Relaxed crystal structures

Zr3Co3Ga (Cmcm), relaxed in r2SCAN:
{"group": "Cmcm", "cell": {"a": 4.003, "b": 9.09, "c": 12.198}, "sites": [["Zr", "4c", 0, 0.0122, 0.25], ["Zr", "8f", 0, 0.298, 0.1053], ["Co", "4c", 0, 0.74, 0.25], ["Co", "8f", 0, 0.4092, 0.5935], ["Ga", "4a", 0, 0, 0]]}

Ti3Co3Al (Cmcm), relaxed in r2SCAN:
{"group": "Cmcm", "cell": {"a": 4.013, "b": 8.407, "c": 11.28}, "sites": [["Ti", "4c", 0, 0.0297, 0.25], ["Ti", "8f", 0, 0.3111, 0.1089], ["Co", "4c", 0, 0.7682, 0.25], ["Co", "8f", 0, 0.3971, 0.5922], ["Al", "4a", 0, 0, 0]]}

Zr3Rh3Al (Cmcm), relaxed in r2SCAN:
{"group": "Cmcm", "cell": {"a": 4.133, "b": 9.658, "c": 12.644}, "sites": [["Zr", "4c", 0, 0.0292, 0.25], ["Zr", "8f", 0, 0.3026, 0.1064], ["Rh", "4c", 0, 0.7681, 0.25], ["Rh", "8f", 0, 0.4065, 0.59], ["Al", "4a", 0, 0, 0]]}

Zr3Rh3In (Cmcm), relaxed in r2SCAN:
{"group": "Cmcm", "cell": {"a": 4.366, "b": 9.6, "c": 12.561}, "sites": [["Zr", "4c", 0, 0.0408, 0.25], ["Zr", "8f", 0, 0.311, 0.1089], ["Rh", "4c", 0, 0.7824, 0.25], ["Rh", "8f", 0, 0.3936, 0.5943], ["In", "4a", 0, 0, 0]]}

Zr3Co3Tl (Cmcm), relaxed in r2SCAN:
{"group": "Cmcm", "cell": {"a": 4.131, "b": 9.248, "c": 12.752}, "sites": [["Zr", "4c", 0, 0.0189, 0.25], ["Zr", "8f", 0, 0.3072, 0.106], ["Co", "4c", 0, 0.7452, 0.25], ["Co", "8f", 0, 0.3886, 0.6078], ["Tl", "4a", 0, 0, 0]]}

Zr3Co3Tl (Cmcm), relaxed in PBEsol:
{"group": "Cmcm", "cell": {"a": 4.106, "b": 9.146, "c": 12.346}, "sites": [["Zr", "4c", 0, 0.0227, 0.25], ["Zr", "8f", 0, 0.3047, 0.1095], ["Co", "4c", 0, 0.7556, 0.25], ["Co", "8f", 0, 0.3932, 0.6028], ["Tl", "4a", 0, 0, 0]]}

Ti3Co3Ga (Cmcm), relaxed in r2SCAN:
{"group": "Cmcm", "cell": {"a": 3.98, "b": 8.429, "c": 11.292}, "sites": [["Ti", "4c", 0, 0.0266, 0.25], ["Ti", "8f", 0, 0.3085, 0.1084], ["Co", "4c", 0, 0.765, 0.25], ["Co", "8f", 0, 0.3994, 0.593], ["Ga", "4a", 0, 0, 0]]}

Zr3Co3In (Cmcm), relaxed in r2SCAN:
{"group": "Cmcm", "cell": {"a": 4.183, "b": 9.103, "c": 12.34}, "sites": [["Zr", "4c", 0, 0.0198, 0.25], ["Zr", "8f", 0, 0.3047, 0.1087], ["Co", "4c", 0, 0.7516, 0.25], ["Co", "8f", 0, 0.396, 0.5988], ["In", "4a", 0, 0, 0]]}

Zr3Co3Al (Cmcm), relaxed in r2SCAN:
{"group": "Cmcm", "cell": {"a": 4.03, "b": 9.085, "c": 12.204}, "sites": [["Zr", "4c", 0, 0.0135, 0.25], ["Zr", "8f", 0, 0.2996, 0.1057], ["Co", "4c", 0, 0.7411, 0.25], ["Co", "8f", 0, 0.4085, 0.5927], ["Al", "4a", 0, 0, 0]]}

Zr3Rh3Ga (Cmcm), relaxed in r2SCAN:
{"group": "Cmcm", "cell": {"a": 4.134, "b": 9.619, "c": 12.659}, "sites": [["Zr", "4c", 0, 0.0296, 0.25], ["Zr", "8f", 0, 0.3024, 0.1063], ["Rh", "4c", 0, 0.7685, 0.25], ["Rh", "8f", 0, 0.4057, 0.5908], ["Ga", "4a", 0, 0, 0]]}
